Relaxed structures: Fm-3m ScSe(100) on Pnma SrRuO3(010)

2 cells of ScSe(100) on 1 of SrRuO3(010), with [010] along [100]; the film is strained by +2.1% and +1.4% in the plane and −0.3% along its normal. The learned potential PET-MAD placed the film on the substrate, for up to three pairs of terminations. DFT then relaxed up to 6 Å on each side of the interface, with the rest of the substrate held and the rest of the film rigid, and the same atoms of each slab alone.

The interface (18 O, 6 Ru, 10 Sc, 10 Se and 6 Sr atoms), relaxed in r2SCAN+rVV10:
50
Lattice="5.5315 0 0 0 5.5681 0 0 0 38.4" pbc="T T F"
Sr 2.642 0.018 7.58
Sr 5.408 2.766 7.58
O 2.786 3.092 7.58
O 0.02 5.261 7.58
O 3.987 1.23 9.316
O 1.221 1.554 9.316
Ru 0 0 9.542
Ru 2.766 2.784 9.542
O 4.31 4.014 9.767
O 1.545 4.338 9.767
O 5.511 0.307 11.504
O 2.745 2.476 11.504
Sr 0.124 2.802 11.504
Sr 2.889 5.55 11.504
O 4.272 4.027 13.215
O 1.507 4.325 13.214
Ru 5.504 0.01 13.453
Ru 2.738 2.774 13.453
O 3.964 1.232 13.665
O 1.198 1.552 13.665
Sr 5.338 2.809 15.298
Sr 2.573 5.543 15.297
O 2.772 3.072 15.423
O 0.007 5.28 15.423
O 3.729 0.949 17.188
O 0.963 1.836 17.191
Ru 0.019 0.073 17.446
Ru 2.785 2.711 17.446
O 4.5 3.853 17.675
O 1.736 4.5 17.676
Sc 0.441 3.006 18.705
Sc 3.206 5.353 18.705
Se 0.182 0.175 19.965
Se 2.948 2.603 19.964
Sc 5.525 0.012 22.496
Sc 2.759 2.764 22.495
Se 5.531 2.799 22.644
Se 2.765 5.546 22.644
Sc 0 2.781 25.337
Se 2.766 2.781 25.337
Se 0 5.565 25.337
Sc 2.766 5.565 25.337
Se 5.53 2.774 27.974
Se 2.764 5.558 27.974
Sc 2.766 2.775 28.093
Sc 0 5.559 28.093
Sc 5.529 2.778 30.535
Sc 2.764 5.562 30.535
Se 2.764 2.777 30.865
Se 5.529 5.561 30.865

The strained slab of Fm-3m ScSe(100) alone (10 Sc and 10 Se atoms), relaxed in r2SCAN+rVV10:
20
Lattice="5.5315 0 0 0 5.5681 0 0 0 25.6" pbc="T T F"
Se 2.727 2.774 7.183
Se 5.493 5.557 7.183
Sc 5.493 2.773 7.591
Sc 2.727 5.559 7.591
Sc 2.727 2.773 9.981
Sc 5.493 5.559 9.981
Se 5.493 2.775 10.168
Se 2.727 5.558 10.168
Se 2.728 2.779 12.809
Sc 5.493 2.779 12.809
Sc 2.728 5.563 12.809
Se 5.493 5.563 12.809
Se 5.491 2.772 15.446
Se 2.725 5.556 15.446
Sc 2.727 2.773 15.565
Sc 5.493 5.557 15.565
Sc 5.491 2.776 18.006
Sc 2.725 5.56 18.006
Se 2.725 2.775 18.337
Se 5.49 5.559 18.337
